Relaxed structures from a DFT study of one Kr atom in porous organosilicate glass (SiCOH) with two methyl groups to three Si (modelled as Si27C18O45H54)

They can include metastable forms, forms that only their symmetry keeps from distorting, and reference structures, such as a clean host or a free molecule. Many lattices were held, and may come from another functional. Learned potentials proposed many of the starting structures, and made any amorphous part.

A cell of the film (18 C, 54 H, 45 O and 27 Si atoms), relaxed in r2SCAN+rVV10:
144
Lattice="13.1147 -0.3886 -0.0922 -0.3884 13.3201 0.3641 -0.1153 0.3827 12.5071" pbc="T T T"
O 9.866 -0.266 -0.022
C 11.504 3.199 0.035
O 3.092 1.005 0.166
H 11.393 9.778 0.427
C 10.469 10.365 0.385
Si 10.834 12.171 0.45
Si 8.373 -0.222 0.617
O 0.786 5.021 0.669
Si 2.041 11.034 0.689
O 8.051 1.302 1.088
H 11.434 2.847 1.071
Si 2.217 5.623 1.145
H 9.841 10.069 1.233
O 1.66 9.597 1.295
H 6.335 3.796 1.544
H 8.013 4.367 1.503
Si 3.117 0.345 1.632
H 3.387 3.554 1.73
O 11.609 12.537 1.84
O 1.89 7.024 1.882
O 2.474 12.064 1.864
C 7.276 3.826 2.103
H 4.472 8.656 2.236
O 4.567 0.597 2.283
C 3.1 4.465 2.266
O 7.974 12.122 2.286
Si 2.051 8.519 2.448
H 6.737 9.344 2.41
Si 7.865 2.127 2.475
O 1.994 1.042 2.558
H 4.01 4.917 2.672
H 7.106 4.392 3.024
H 2.454 4.166 3.098
C 3.762 8.813 3.055
O 12.667 10.548 3.196
O 9.276 2.146 3.278
Si 11.859 11.95 3.32
O 6.799 1.341 3.433
H 8.215 9.246 3.382
C 7.188 9.629 3.365
H 3.894 9.837 3.421
Si 5.581 0.288 3.504
O 0.943 8.696 3.626
Si 7.234 11.454 3.573
O 5.733 12.088 3.704
H 4.027 8.122 3.863
Si 1.232 1.081 3.98
H 11.307 6.359 3.975
O 10.473 11.671 4.091
H 6.629 9.141 4.167
O 0.684 2.569 4.299
O -0.413 13.391 4.3
Si 0.258 9.957 4.365
Si 9.861 2.019 4.791
O 11.287 2.79 4.801
H 9.879 7.072 4.755
O 4.853 0.479 4.925
C 10.826 6.554 4.939
O 8.03 11.847 4.936
H 2.762 6.173 5.044
O 1.395 10.815 5.138
O 10.128 0.464 5.171
O 2.229 0.653 5.169
O 12.275 8.995 5.308
Si 9.57 12.183 5.349
Si 12.799 2.742 5.38
H 10.61 5.585 5.398
H 8.53 3.83 5.792
O 0.103 4.666 5.77
Si 3.602 0.265 5.935
H 7.738 2.257 5.994
C 8.705 2.772 6.012
H 3.059 4.726 6.012
Si 11.924 7.567 6.008
C 2.689 5.756 6.055
O 0.226 7.203 6.412
H 3.874 9.176 6.388
H 2.289 8.394 6.532
Si 0.936 5.755 6.623
Si 2.06 10.803 6.624
H 12.688 0.668 6.722
H 3.348 6.327 6.715
O 3.133 12.016 6.715
H 9.919 10.251 6.823
C 12.924 1.72 6.911
C 2.916 9.202 6.917
C 10.052 11.334 6.904
H 9.108 2.703 7.028
H 11.11 11.518 7.125
H 3.815 2.36 7.214
C 3.826 1.289 7.441
H 0.817 2.154 7.43
O 11.197 7.909 7.422
H 12.231 2.089 7.676
O 0.838 11.062 7.674
H 9.461 11.698 7.75
H 4.781 1.059 7.924
H 3.095 9.008 7.977
H 3.026 1.085 8.162
O 0.862 5.386 8.211
H 4.821 10.174 8.929
Si 11.562 7.972 9.007
H 4.662 7.229 9.063
Si 0.522 10.786 9.233
O 12.599 9.184 9.296
O 12.275 6.574 9.426
H 4.373 5.551 9.54
H 2.561 3.547 9.62
Si 0.48 6.046 9.641
H 4.749 11.786 9.647
H 9.532 9.143 9.704
H 9.315 7.386 9.766
C 4.527 6.563 9.923
C 4.757 10.716 9.877
O -0.125 12.118 9.888
C 10.018 8.199 9.97
O 1.911 10.431 9.967
H 3.966 2.556 10.07
O 1.709 6.969 10.151
C 3.119 3.126 10.463
H 5.458 6.571 10.499
H 5.663 10.502 10.451
O 1.343 0.902 10.645
O 0.174 4.833 10.651
Si 3.263 10.25 10.84
H 7.02 0.273 11.009
Si 3.113 7.136 10.957
H 10.224 8.211 11.045
H 3.516 3.953 11.063
O 3.329 8.703 11.332
Si 0 12.945 11.271
Si 2.05 2.082 11.525
O 11.656 13.012 11.7
H 10.951 2.811 11.9
H 6.851 11.921 11.907
H 9.823 10.49 11.97
Si 0.019 4.294 12.184
O 3.156 11.22 12.151
C 6.626 12.936 12.249
O 0.896 2.928 12.282
O 3.039 6.286 12.34
O 0.634 11.992 12.42
H 10.785 4.491 12.452
H 5.613 12.933 12.665

A cell of the film with one added Kr (18 C, 54 H, 1 Kr, 45 O and 27 Si atoms), relaxed in r2SCAN+rVV10:
145
Lattice="13.2797 -0.2623 0.3669 -0.2554 13.3476 0.0317 0.3638 0.0324 12.6453" pbc="T T T"
Si 6.664 3.291 0.295
O 10.138 1.575 0.413
O 3.378 0.475 0.53
O 8.254 3.407 0.542
O 4.201 6.516 0.621
Si 3.713 8.051 0.72
O 5.024 9.002 0.656
O 6.713 10.99 0.719
Si 11.997 4.673 0.972
Si 12.088 12.344 1.027
O 11.677 8.351 1.144
Si 7.444 12.373 1.081
Si 9.54 2.78 1.298
H 1.364 2.518 1.403
O 10.66 3.911 1.492
Kr 8.19 7.385 1.519
O 6.596 0.096 1.554
O 5.963 2.643 1.602
H 12.527 1.32 1.709
H 0.64 5.982 1.707
H 2.909 3.277 1.793
O 12.015 10.902 1.752
Si 3.051 0.864 2.071
C 2.207 2.493 2.099
O 2.922 8.235 2.104
O 0.555 9.352 2.056
C 12.37 0.364 2.217
Si 12.262 9.389 2.232
O 8.533 12.114 2.246
C 13.002 5.224 2.41
Si 5.975 1.279 2.468
H 11.406 0.419 2.734
O 9.119 2.211 2.745
H 0.011 4.639 2.674
O 1.935 13.038 2.818
O 4.467 0.926 2.894
H 13.162 0.217 2.955
H 12.434 5.933 3.022
Si 1.857 9.085 2.986
H 1.84 2.737 3.1
O 2.547 10.513 3.357
O 11.491 9.142 3.633
O 6.845 1.46 3.818
Si 8.578 11.993 3.874
Si 2.056 11.922 4
Si 8.447 1.632 4.103
H 6.911 10.212 4.136
H 6.148 11.801 4.138
H 1.008 7.165 4.257
O 9.867 11.119 4.276
O 9.053 0.156 4.428
C 1.423 8.146 4.506
C 7.017 11.24 4.497
O 0.553 11.71 4.577
H 8.837 8.2 4.843
H 11.678 -0.01 4.865
Si 10.668 9.829 4.853
H 4.243 12.453 4.99
H 2.306 7.993 5.135
H 0.676 8.693 5.092
H 8.314 3.754 5.302
C 3.208 12.441 5.338
C 8.738 2.767 5.509
C 9.536 8.585 5.592
H 6.977 11.228 5.59
H 3.228 0.1 5.663
H 9.81 2.889 5.693
C 12.099 -0.096 5.868
H 12.781 0.748 6.027
H 10.103 7.736 5.986
O 11.702 10.378 5.986
Si 12.719 11.645 6.109
H 3.132 11.752 6.186
H 8.278 2.381 6.423
H 8.957 9.014 6.416
H 11.28 -0.004 6.585
O 0.172 11.837 7.199
H 1.859 1.305 7.384
H 10.255 1.887 7.919
H 11.739 2.846 7.856
H 3.04 3.858 8.031
H 2.954 0.132 8.145
C 1.998 0.653 8.254
H 6.228 0.793 8.288
C 10.993 2.416 8.53
H 4.482 4.759 8.505
Si 0.338 12.826 8.48
H 7.051 2.33 8.61
H 0.366 4.698 8.624
C 3.463 4.502 8.809
H 2.879 5.426 8.834
H 1.215 8.985 8.907
O 12.476 0.032 8.975
C 6.793 1.356 9.037
H 10.473 3.235 9.037
H 2.068 1.282 9.148
H 7.727 0.822 9.245
H 2.429 7.718 9.16
H 2.903 9.422 9.181
C 2.115 8.719 9.472
Si 11.733 1.248 9.743
O 0.564 11.895 9.793
H 6.268 5.963 9.915
C 13.337 4.68 10.012
H 12.271 4.928 9.996
H 0.594 5.842 9.963
H 11.471 7.644 10.126
H 5.014 7.19 10.183
H 5.368 9.775 10.237
O 4.42 2.329 10.329
Si 3.458 3.63 10.437
H 6.411 11.206 10.358
O 10.518 0.62 10.631
Si 5.834 1.57 10.588
O 12.817 1.965 10.725
C 5.808 6.612 10.668
H 7.08 9.597 10.66
O 1.957 3.146 10.826
Si 0.377 3.544 10.81
C 6.195 10.226 10.795
H 11.592 9.253 10.859
H 6.576 7.311 11.012
C 11.313 8.21 11.05
O 2.777 12.45 11.086
O 5.468 0.112 11.216
Si 1.281 11.843 11.237
H 10.245 8.189 11.286
Si 1.796 8.804 11.285
O 6.742 2.416 11.637
O 4.017 4.587 11.625
O 0.618 7.775 11.721
O 1.325 10.301 11.711
Si 5.184 5.619 12.09
O 3.152 8.421 12.081
Si 3.994 12.812 12.092
Si 10.323 0.256 12.19
Si 12.298 7.519 12.439
O 0.495 12.696 12.354
O 8.576 13 12.429
Si 5.784 10.43 12.579
O 13.215 3.676 12.688
O 6.431 4.798 12.725
O 11.882 5.972 12.713
O 11.161 12.516 12.685
O 4.525 11.449 12.776

A cell of the film with one added Kr (18 C, 54 H, 1 Kr, 45 O and 27 Si atoms), relaxed in r2SCAN+rVV10:
145
Lattice="13.2797 -0.2623 0.3669 -0.2554 13.3476 0.0317 0.3638 0.0324 12.6453" pbc="T T T"
Si 6.657 3.289 0.291
O 10.129 1.56 0.432
O 3.374 0.443 0.548
O 8.248 3.396 0.536
O 4.173 6.498 0.614
O 5.039 8.972 0.619
Si 3.714 8.043 0.704
O 6.708 10.977 0.731
Si 11.992 4.686 0.955
Si 12.095 12.35 1.033
Si 7.443 12.357 1.093
O 11.677 8.358 1.15
Si 9.537 2.781 1.297
H 1.39 2.525 1.384
O 10.658 3.914 1.466
O 6.6 0.09 1.556
O 5.958 2.636 1.598
H 12.533 1.329 1.705
H 0.623 6.007 1.695
H 2.94 3.272 1.774
O 12.027 10.91 1.762
Si 3.054 0.861 2.083
C 2.228 2.499 2.086
O 2.937 8.254 2.092
O 0.558 9.351 2.061
C 12.375 0.375 2.217
Si 12.267 9.394 2.239
O 8.525 12.097 2.265
C 12.991 5.236 2.397
Si 5.979 1.274 2.468
H 11.411 0.434 2.733
H 0.01 4.65 2.653
O 9.125 2.239 2.756
O 4.473 0.919 2.901
O 1.927 13.056 2.851
H 13.166 0.231 2.955
H 12.417 5.935 3.014
Si 1.869 9.094 2.981
H 1.857 2.761 3.082
O 2.552 10.525 3.351
O 11.493 9.152 3.638
O 6.852 1.461 3.815
Si 8.578 12 3.895
Si 2.057 11.923 4.016
Si 8.452 1.642 4.106
H 1.046 7.162 4.249
H 6.885 10.246 4.196
H 6.151 11.849 4.188
O 9.857 11.116 4.307
O 9.071 0.17 4.424
C 1.448 8.148 4.501
C 7.013 11.276 4.543
O 0.557 11.693 4.593
H 8.888 8.141 4.834
H 11.698 -0.014 4.859
Si 10.668 9.823 4.866
H 4.244 12.441 5.014
H 2.334 8.003 5.128
H 0.695 8.684 5.089
H 8.29 3.753 5.323
C 3.207 12.433 5.358
C 8.728 2.77 5.522
C 9.553 8.559 5.596
H 6.989 11.277 5.637
H 3.23 0.092 5.684
H 9.798 2.904 5.707
C 12.113 -0.098 5.863
H 12.804 0.74 6.02
H 10.138 7.736 6.018
O 11.704 10.369 5.998
Si 12.718 11.637 6.119
H 3.126 11.743 6.205
H 8.273 2.37 6.433
H 8.938 8.98 6.396
H 11.291 0.008 6.576
O 0.161 11.832 7.213
H 1.85 1.301 7.38
H 11.699 2.819 7.838
H 10.224 1.849 7.928
H 3.041 3.854 8.026
H 2.946 0.133 8.148
C 1.99 0.654 8.254
H 6.256 0.713 8.317
C 10.961 2.394 8.525
H 4.491 4.739 8.504
Kr 9.253 11.418 8.463
Si 0.331 12.827 8.488
H 7.034 2.283 8.59
H 0.371 4.694 8.602
C 3.47 4.489 8.808
H 2.893 5.418 8.838
H 1.201 9.008 8.906
O 12.469 0.032 8.986
C 6.8 1.318 9.049
H 10.439 3.217 9.024
H 2.06 1.287 9.144
H 2.411 7.734 9.148
H 2.892 9.437 9.177
H 7.747 0.817 9.281
C 2.102 8.735 9.466
Si 11.718 1.247 9.748
O 0.561 11.899 9.802
H 0.601 5.844 9.937
H 6.216 5.966 9.893
C 13.342 4.681 9.99
H 12.276 4.931 9.971
H 11.47 7.704 10.124
H 4.942 7.164 10.186
H 5.401 9.811 10.209
O 4.412 2.301 10.317
Si 3.456 3.608 10.43
H 6.455 11.23 10.371
O 10.511 0.619 10.645
Si 5.83 1.554 10.591
H 7.107 9.612 10.647
O 12.798 1.977 10.722
C 5.756 6.603 10.655
O 1.949 3.133 10.81
Si 0.374 3.55 10.795
C 6.225 10.244 10.786
H 11.599 9.298 10.888
H 6.513 7.319 10.987
C 11.315 8.252 11.058
O 2.781 12.445 11.088
O 5.472 0.102 11.237
Si 1.282 11.846 11.243
H 10.247 8.232 11.294
Si 1.791 8.81 11.281
O 6.73 2.419 11.631
O 4.014 4.55 11.63
O 0.613 7.781 11.718
O 1.322 10.304 11.719
Si 5.167 5.602 12.087
O 3.149 8.42 12.069
Si 3.995 12.794 12.102
Si 10.321 0.245 12.202
Si 12.295 7.536 12.439
O 0.502 12.704 12.36
O 8.58 12.975 12.439
Si 5.794 10.416 12.568
O 13.22 3.698 12.671
O 6.427 4.798 12.722
O 11.871 5.988 12.701
O 11.168 12.51 12.69
O 4.524 11.421 12.77

A cell of the film with one added Kr (18 C, 54 H, 1 Kr, 45 O and 27 Si atoms), relaxed in r2SCAN+rVV10:
145
Lattice="13.2797 -0.2623 0.3669 -0.2554 13.3476 0.0317 0.3638 0.0324 12.6453" pbc="T T T"
Si 6.669 3.291 0.293
O 10.136 1.555 0.434
O 3.389 0.466 0.523
O 8.262 3.399 0.53
O 4.203 6.51 0.61
O 5.03 8.994 0.65
Si 3.718 8.046 0.714
O 6.71 10.991 0.739
Si 12.005 4.659 0.976
Si 12.088 12.332 1.024
Si 7.435 12.381 1.088
O 11.677 8.327 1.179
Si 9.54 2.773 1.303
H 1.34 2.482 1.364
O 6.581 0.106 1.544
O 10.668 3.895 1.495
O 5.972 2.659 1.611
H 12.512 1.307 1.719
H 2.871 3.269 1.748
H 0.652 5.961 1.709
O 12.026 10.886 1.742
Si 3.045 0.862 2.059
C 2.18 2.479 2.064
O 2.933 8.229 2.102
O 0.561 9.341 2.074
C 12.364 0.346 2.221
Si 12.269 9.381 2.248
O 8.522 12.143 2.26
C 13.014 5.203 2.413
Si 5.967 1.287 2.466
H 11.402 0.39 2.741
H 0.023 4.616 2.673
O 9.103 2.225 2.753
O 1.939 13.031 2.81
O 4.456 0.947 2.888
H 13.16 0.2 2.955
H 12.449 5.912 3.029
Si 1.873 9.079 2.991
H 1.806 2.734 3.06
O 2.561 10.51 3.355
O 11.499 9.158 3.654
O 6.834 1.449 3.821
Si 8.582 12.017 3.887
Si 2.064 11.919 3.995
Si 8.432 1.645 4.111
Kr 4.496 4.693 4.249
H 6.93 10.224 4.157
H 6.156 11.808 4.162
H 1.052 7.152 4.271
O 9.879 11.146 4.273
O 9.056 0.178 4.446
C 1.461 8.137 4.517
C 7.03 11.253 4.518
O 0.562 11.7 4.573
H 11.713 0.019 4.863
H 8.846 8.219 4.864
Si 10.672 9.856 4.864
H 4.244 12.484 4.988
H 2.353 7.99 5.134
H 0.717 8.677 5.113
H 8.245 3.771 5.29
C 3.209 12.448 5.335
C 8.691 2.796 5.512
C 9.534 8.623 5.612
H 6.994 11.239 5.611
H 3.208 0.099 5.668
H 9.757 2.945 5.707
C 12.136 -0.07 5.864
H 12.829 0.766 6.019
H 10.101 7.786 6.032
O 11.701 10.407 5.999
Si 12.736 11.66 6.109
H 3.146 11.751 6.178
H 8.227 2.407 6.424
H 8.943 9.066 6.42
H 11.321 0.032 6.584
O 0.192 11.849 7.196
H 1.854 1.322 7.405
H 11.733 2.825 7.844
H 10.246 1.872 7.92
H 3.052 3.834 8.013
H 2.953 0.146 8.153
C 1.997 0.664 8.27
H 6.244 0.826 8.273
C 10.987 2.403 8.525
H 4.5 4.73 8.479
Si 0.342 12.829 8.486
H 7.051 2.364 8.628
H 0.358 4.704 8.619
C 3.478 4.484 8.785
H 2.9 5.413 8.797
H 1.198 8.986 8.915
O 12.473 0.023 8.983
C 6.799 1.38 9.037
H 10.472 3.229 9.026
H 7.737 0.852 9.241
H 2.068 1.286 9.167
H 2.414 7.719 9.16
H 2.886 9.424 9.182
C 2.1 8.719 9.475
Si 11.731 1.244 9.745
O 0.567 11.888 9.791
H 6.286 5.964 9.909
C 13.334 4.685 10.009
H 12.268 4.936 9.998
H 0.594 5.846 9.958
H 5.023 7.183 10.166
H 11.444 7.662 10.158
H 5.402 9.764 10.24
O 4.416 2.319 10.331
Si 3.463 3.628 10.422
H 6.428 11.207 10.365
O 10.519 0.623 10.641
Si 5.834 1.567 10.587
O 12.819 1.968 10.716
C 5.818 6.613 10.657
H 7.114 9.606 10.672
O 1.959 3.154 10.812
Si 0.379 3.547 10.802
C 6.221 10.224 10.801
H 11.553 9.261 10.915
H 6.58 7.319 11
C 11.288 8.212 11.091
O 2.778 12.446 11.082
O 5.472 0.103 11.201
Si 1.282 11.841 11.237
H 10.222 8.176 11.336
Si 1.79 8.803 11.289
O 6.736 2.405 11.647
O 4.025 4.589 11.605
O 0.609 7.779 11.73
O 1.325 10.301 11.718
Si 5.192 5.618 12.077
O 3.149 8.417 12.079
Si 4 12.804 12.083
Si 10.321 0.246 12.197
O 0.494 12.697 12.35
O 8.572 12.992 12.431
Si 12.293 7.513 12.462
Si 5.794 10.426 12.581
O 13.221 3.669 12.684
O 6.439 4.798 12.714
O 11.886 5.962 12.724
O 11.158 12.501 12.685
O 4.53 11.44 12.766

A cell of the film with one added Kr (18 C, 54 H, 1 Kr, 45 O and 27 Si atoms), relaxed in r2SCAN+rVV10:
145
Lattice="13.2797 -0.2623 0.3669 -0.2554 13.3476 0.0317 0.3638 0.0324 12.6453" pbc="T T T"
Si 6.667 3.293 0.283
O 10.148 1.57 0.411
O 3.37 0.476 0.536
O 8.259 3.398 0.527
O 4.199 6.51 0.612
O 5.031 8.998 0.649
Si 3.72 8.048 0.716
O 6.71 10.993 0.701
Si 12.004 4.671 0.962
Si 12.086 12.336 1.031
Si 7.435 12.376 1.077
O 11.678 8.339 1.156
Si 9.545 2.778 1.288
H 1.355 2.517 1.412
O 6.583 0.097 1.545
O 10.665 3.91 1.479
O 5.964 2.649 1.592
H 12.528 1.311 1.712
H 0.642 5.983 1.7
H 2.9 3.278 1.795
O 12.024 10.892 1.754
Si 3.049 0.868 2.078
C 2.2 2.494 2.105
O 2.931 8.233 2.102
O 0.556 9.34 2.069
C 12.37 0.355 2.221
Si 12.264 9.38 2.241
O 8.514 12.114 2.25
C 13.005 5.221 2.402
Si 5.974 1.285 2.46
H 11.407 0.412 2.739
O 9.124 2.219 2.738
H 0.016 4.636 2.664
O 1.942 13.037 2.828
O 4.467 0.939 2.895
H 13.162 0.207 2.958
H 12.435 5.928 3.015
Si 1.867 9.079 2.99
H 1.836 2.741 3.108
O 2.554 10.509 3.358
O 11.488 9.141 3.641
O 6.85 1.464 3.807
Si 8.579 12.004 3.877
Si 2.061 11.916 4.004
Si 8.45 1.641 4.095
H 6.918 10.22 4.196
H 6.153 11.809 4.166
H 1.032 7.155 4.266
O 9.872 11.13 4.268
O 9.062 0.168 4.423
C 1.442 8.138 4.512
C 7.026 11.258 4.53
O 0.556 11.7 4.576
H 11.694 0.001 4.867
H 8.827 8.213 4.867
Si 10.666 9.838 4.856
H 4.245 12.432 5.01
H 2.328 7.99 5.138
H 0.695 8.682 5.1
H 8.308 3.763 5.295
C 3.207 12.43 5.348
C 8.735 2.777 5.503
C 9.525 8.611 5.61
H 6.997 11.271 5.624
H 3.232 0.092 5.668
H 9.805 2.902 5.689
C 12.116 -0.088 5.868
H 12.804 0.752 6.026
H 10.089 7.77 6.026
O 11.699 10.388 5.988
Si 12.725 11.647 6.109
H 3.118 11.745 6.199
H 8.273 2.389 6.416
H 8.945 9.06 6.422
H 11.299 0.008 6.587
Kr 5.2 8.653 6.988
O 0.18 11.833 7.197
H 1.87 1.296 7.383
H 10.25 1.876 7.921
H 11.733 2.836 7.853
H 3.037 3.878 8.027
H 2.96 0.125 8.15
C 2.005 0.647 8.255
H 6.237 0.746 8.298
C 10.989 2.406 8.53
H 4.489 4.762 8.504
Si 0.344 12.821 8.48
H 7.064 2.286 8.597
H 0.373 4.692 8.614
C 3.468 4.51 8.81
H 2.892 5.439 8.846
H 1.206 8.972 8.912
O 12.482 0.026 8.974
C 6.799 1.32 9.04
H 10.471 3.225 9.038
H 2.074 1.278 9.147
H 2.454 7.736 9.162
H 2.882 9.452 9.187
H 7.73 0.787 9.263
C 2.112 8.728 9.477
Si 11.735 1.24 9.742
O 0.568 11.888 9.792
H 6.234 5.967 9.889
C 13.344 4.675 10.002
H 12.279 4.926 9.986
H 0.604 5.837 9.953
H 11.499 7.667 10.128
H 4.961 7.169 10.172
H 5.319 9.785 10.24
O 4.423 2.321 10.309
H 6.368 11.213 10.341
Si 3.462 3.622 10.431
O 10.525 0.607 10.633
Si 5.834 1.561 10.584
C 5.772 6.608 10.647
H 7.039 9.602 10.625
O 12.818 1.961 10.721
O 1.961 3.137 10.814
Si 0.382 3.54 10.802
C 6.159 10.233 10.781
H 11.622 9.269 10.875
H 6.53 7.325 10.976
C 11.336 8.226 11.054
O 2.774 12.449 11.091
O 5.464 0.112 11.226
Si 1.279 11.842 11.239
H 10.266 8.209 11.281
Si 1.798 8.807 11.29
O 6.739 2.418 11.626
O 4.021 4.567 11.629
O 0.627 7.773 11.734
O 1.323 10.301 11.719
Si 5.181 5.612 12.081
O 3.158 8.428 12.079
Si 3.988 12.812 12.101
Si 10.325 0.25 12.193
Si 12.307 7.519 12.444
O 0.488 12.696 12.351
O 8.574 13.006 12.431
Si 5.776 10.432 12.572
O 13.225 3.676 12.68
O 6.441 4.803 12.708
O 11.887 5.971 12.704
O 11.153 12.502 12.696
O 4.517 11.447 12.786

A cell of the film with one added Kr (18 C, 54 H, 1 Kr, 45 O and 27 Si atoms), relaxed in r2SCAN+rVV10:
145
Lattice="13.2797 -0.2623 0.3669 -0.2554 13.3476 0.0317 0.3638 0.0324 12.6453" pbc="T T T"
Si 6.653 3.296 0.286
O 10.132 1.576 0.413
O 3.38 0.477 0.523
O 8.246 3.405 0.523
O 4.182 6.515 0.6
O 5.024 8.998 0.639
Si 3.709 8.054 0.698
O 6.702 10.996 0.709
Si 11.989 4.67 0.959
Si 12.071 12.342 1.006
O 11.662 8.34 1.138
Si 7.424 12.382 1.077
Si 9.529 2.785 1.289
H 1.343 2.511 1.387
O 10.649 3.916 1.483
O 6.571 0.1 1.552
O 5.958 2.653 1.599
H 12.521 1.314 1.703
H 0.638 5.977 1.682
O 11.998 10.896 1.723
H 2.887 3.28 1.758
O 0.543 9.359 2.038
Si 3.042 0.872 2.061
C 2.191 2.497 2.077
O 2.914 8.246 2.079
C 12.359 0.354 2.204
Si 12.249 9.389 2.216
O 8.512 12.127 2.244
C 12.998 5.226 2.391
Si 5.962 1.289 2.466
H 11.395 0.41 2.721
O 9.102 2.225 2.737
H 0.003 4.646 2.663
O 1.927 13.043 2.805
H 13.15 0.198 2.94
O 4.452 0.946 2.893
H 12.434 5.944 2.996
Si 1.849 9.091 2.964
H 1.829 2.751 3.079
O 2.535 10.518 3.343
O 11.48 9.152 3.62
O 6.834 1.465 3.816
Si 8.568 12.01 3.871
Si 2.043 11.926 3.987
Si 8.437 1.645 4.097
H 6.887 10.239 4.149
H 1.047 7.141 4.207
H 6.143 11.838 4.161
O 9.858 11.132 4.262
O 9.05 0.172 4.422
C 1.413 8.137 4.475
C 7.008 11.266 4.509
O 0.537 11.713 4.557
H 8.846 8.185 4.829
Si 10.657 9.84 4.84
H 11.67 0.007 4.861
H 0.627 8.648 5.041
H 4.223 12.466 4.987
H 2.282 8.013 5.128
H 8.317 3.774 5.291
C 3.187 12.443 5.331
C 8.729 2.783 5.502
C 9.52 8.603 5.583
H 6.981 11.253 5.603
H 3.198 0.098 5.663
H 9.801 2.895 5.692
C 12.094 -0.086 5.861
H 12.778 0.755 6.022
H 10.087 7.776 6.02
O 11.689 10.387 5.974
Si 12.709 11.651 6.094
Kr 12.06 5.396 6.219
H 3.113 11.748 6.173
H 8.26 2.403 6.414
H 8.914 9.049 6.378
H 11.277 0.003 6.581
O 0.167 11.84 7.181
H 1.796 1.334 7.376
H 11.759 2.795 7.829
H 10.253 1.874 7.903
H 3.012 3.86 8.029
H 2.923 0.176 8.111
C 1.959 0.677 8.238
H 6.24 0.806 8.273
C 11 2.397 8.508
H 4.461 4.753 8.498
Si 0.323 12.822 8.469
H 7.051 2.346 8.614
H 0.335 4.655 8.605
C 3.443 4.498 8.808
H 2.862 5.424 8.842
H 1.184 8.986 8.902
O 12.448 0.001 8.985
C 6.793 1.367 9.032
H 10.499 3.238 8.997
H 2.029 1.299 9.136
H 2.394 7.713 9.146
H 7.729 0.838 9.247
H 2.877 9.415 9.158
C 2.088 8.717 9.458
Si 11.716 1.234 9.738
O 0.574 11.884 9.771
H 0.58 5.823 9.92
H 6.25 5.935 9.899
C 13.318 4.655 9.992
H 12.252 4.904 9.983
H 4.972 7.143 10.141
H 11.502 7.648 10.109
H 5.351 9.767 10.234
O 4.403 2.315 10.312
H 6.388 11.204 10.335
Si 3.444 3.617 10.431
O 10.49 0.631 10.626
Si 5.823 1.569 10.578
C 5.776 6.59 10.638
H 7.068 9.6 10.64
O 12.804 1.948 10.718
O 1.943 3.133 10.821
Si 0.363 3.53 10.801
H 11.611 9.255 10.848
C 6.181 10.225 10.78
H 6.529 7.311 10.968
C 11.33 8.212 11.032
O 2.769 12.454 11.081
O 5.464 0.109 11.205
Si 1.275 11.843 11.223
H 10.258 8.188 11.252
Si 1.789 8.807 11.274
O 6.719 2.421 11.632
O 4.008 4.564 11.625
O 0.62 7.773 11.727
O 1.318 10.302 11.702
Si 5.168 5.611 12.076
O 3.154 8.431 12.055
Si 3.989 12.812 12.084
Si 10.303 0.263 12.185
O 0.475 12.697 12.329
Si 12.298 7.516 12.43
O 8.554 13.015 12.428
Si 5.778 10.431 12.566
O 13.201 3.666 12.678
O 6.423 4.805 12.717
O 11.879 5.968 12.695
O 11.14 12.516 12.669
O 4.517 11.446 12.767
